Relaxed structures: Rh(001) on ZnGa2O4(001) (spinel structure)

The metal film is strained to fit the substrate, and the learned potential PET-MAD placed it. DFT then relaxed the substrate's upper half and the film's two nearest planes, with the rest of the film rigid.

The substrate's slab alone (16 Ga, 32 O and 8 Zn atoms), relaxed in r2SCAN+rVV10:
56
Lattice="5.8736 5.8736 0 -5.8736 5.8736 0 0 0 25.8903" pbc="T T F"
O 2.925 5.505 5.52
Zn 2.903 7.26 5.5
O -0.064 3.116 5.792
O 0.06 5.662 5.837
O 0.049 8.982 5.816
O -0.075 11.529 5.812
O -2.947 3.091 5.965
O 2.936 3.104 6.032
Ga 1.412 4.307 5.982
Ga -1.386 4.456 6.042
O -2.939 5.584 6.001
Ga -1.425 10.181 5.978
Ga 1.374 10.328 6.044
Zn -0.024 1.449 6.78
Zn -0.017 7.323 6.826
O 1.624 4.416 7.949
Ga -2.933 5.865 7.937
Ga -2.932 8.774 7.93
O -4.261 4.379 7.982
O -1.622 4.367 7.987
O 4.241 4.427 7.955
O -4.289 7.319 7.998
O -1.61 7.319 8.068
O 1.628 7.296 8.074
O 4.234 7.297 8.084
Ga 2.927 8.798 8.084
Ga 2.926 5.813 8.22
Zn 0 4.405 9.057
Zn 0 10.279 9.057
Ga 1.425 1.459 9.937
O -2.958 6.035 10.04
Ga -1.46 7.333 9.997
O -2.957 8.638 10.029
O 2.922 8.67 10.041
O 0.004 0.151 10.135
O 0.015 2.777 10.13
O -0.021 6.022 10.138
O 2.922 5.989 10.111
O -0.033 8.654 10.133
Ga 1.473 7.347 10.174
Ga 4.376 7.347 10.169
Zn -2.949 4.388 11.279
Zn 2.925 4.381 11.325
O -1.268 1.467 12.085
Ga -0.092 2.999 12.085
Ga 0.07 5.793 12.081
Ga 5.785 5.803 12.083
O 1.229 7.342 12.098
Ga 0.069 8.88 12.084
O 1.185 1.459 12.3
O 1.258 4.333 12.306
O -1.287 4.461 12.278
O -1.235 7.333 12.252
O -1.281 10.209 12.304
O 1.265 10.338 12.281
Zn -2.958 7.303 12.582

The substrate's slab alone (16 Ga, 32 O and 8 Zn atoms), relaxed in r2SCAN+rVV10:
56
Lattice="5.8736 5.8736 0 -5.8736 5.8736 0 0 0 25.8903" pbc="T T F"
O 2.925 5.505 5.52
Zn 2.903 7.26 5.5
O -0.064 3.116 5.792
O 0.06 5.662 5.837
O 0.049 8.982 5.816
O -0.075 11.529 5.812
O -2.947 3.091 5.965
O 2.936 3.104 6.032
Ga 1.412 4.307 5.982
Ga -1.386 4.456 6.042
O -2.939 5.584 6.001
Ga -1.425 10.181 5.978
Ga 1.374 10.328 6.044
Zn -0.024 1.449 6.78
Zn -0.017 7.323 6.826
O 1.624 4.416 7.949
Ga -2.933 5.865 7.937
Ga -2.932 8.774 7.93
O -4.261 4.379 7.982
O -1.622 4.367 7.987
O 4.241 4.427 7.955
O -4.289 7.319 7.998
O -1.61 7.319 8.068
O 1.628 7.296 8.074
O 4.234 7.297 8.084
Ga 2.927 8.798 8.084
Ga 2.926 5.813 8.22
Zn 0 4.405 9.057
Zn 0 10.279 9.057
Ga 1.408 1.458 9.888
O -2.983 6.033 10.035
Ga -1.482 7.332 10.025
O -2.982 8.639 10.025
O 2.913 8.669 10.041
O -0.027 6.018 10.128
O 2.913 5.989 10.11
O -0.038 8.656 10.123
O 0.011 0.156 10.162
O 0.023 2.772 10.156
Ga 1.459 7.345 10.172
Ga 4.369 7.347 10.179
Zn -2.956 4.388 11.283
Zn 2.917 4.381 11.328
O -1.302 1.468 12.076
Ga -0.098 2.98 12.132
Ga 0.049 5.779 12.065
Ga 5.775 5.818 12.128
O -1.316 7.332 12.142
O 1.178 7.34 12.107
Ga 0.05 8.893 12.067
O 1.25 4.33 12.296
O -1.296 4.454 12.293
O -1.29 10.215 12.316
O 1.257 10.339 12.272
O 1.097 1.456 12.596
Zn -3.021 7.306 12.61

The strained film alone (40 Rh atoms), relaxed in r2SCAN+rVV10:
40
Lattice="5.8736 5.8736 0 -5.8736 5.8736 0 0 0 25.8903" pbc="T T F"
Rh 0.131 1.789 14.709
Rh -2.219 2.964 14.709
Rh 1.306 4.138 14.709
Rh -1.044 5.313 14.709
Rh 4.83 5.313 14.709
Rh -3.393 6.488 14.709
Rh 2.48 6.488 14.709
Rh 0.131 7.662 14.709
Rh -2.219 8.837 14.709
Rh 1.306 10.012 14.709
Rh 1.891 2.376 16.584
Rh -0.459 3.551 16.584
Rh -2.808 4.725 16.584
Rh 3.065 4.725 16.584
Rh -5.158 5.9 16.584
Rh 0.716 5.9 16.584
Rh -1.634 7.075 16.584
Rh 4.24 7.075 16.584
Rh 1.891 8.25 16.584
Rh -0.459 9.424 16.584
Rh 0.128 1.789 18.515
Rh -2.222 2.964 18.515
Rh 1.302 4.139 18.515
Rh -1.047 5.313 18.515
Rh 4.827 5.313 18.515
Rh -3.397 6.488 18.515
Rh 2.477 6.488 18.515
Rh 0.128 7.663 18.515
Rh -2.222 8.838 18.515
Rh 1.302 10.012 18.515
Rh 1.89 2.377 20.409
Rh -0.46 3.551 20.409
Rh -2.809 4.726 20.409
Rh 3.064 4.726 20.409
Rh -5.159 5.901 20.409
Rh 0.715 5.901 20.409
Rh -1.635 7.076 20.409
Rh 4.239 7.076 20.409
Rh 1.89 8.25 20.409
Rh -0.46 9.425 20.409
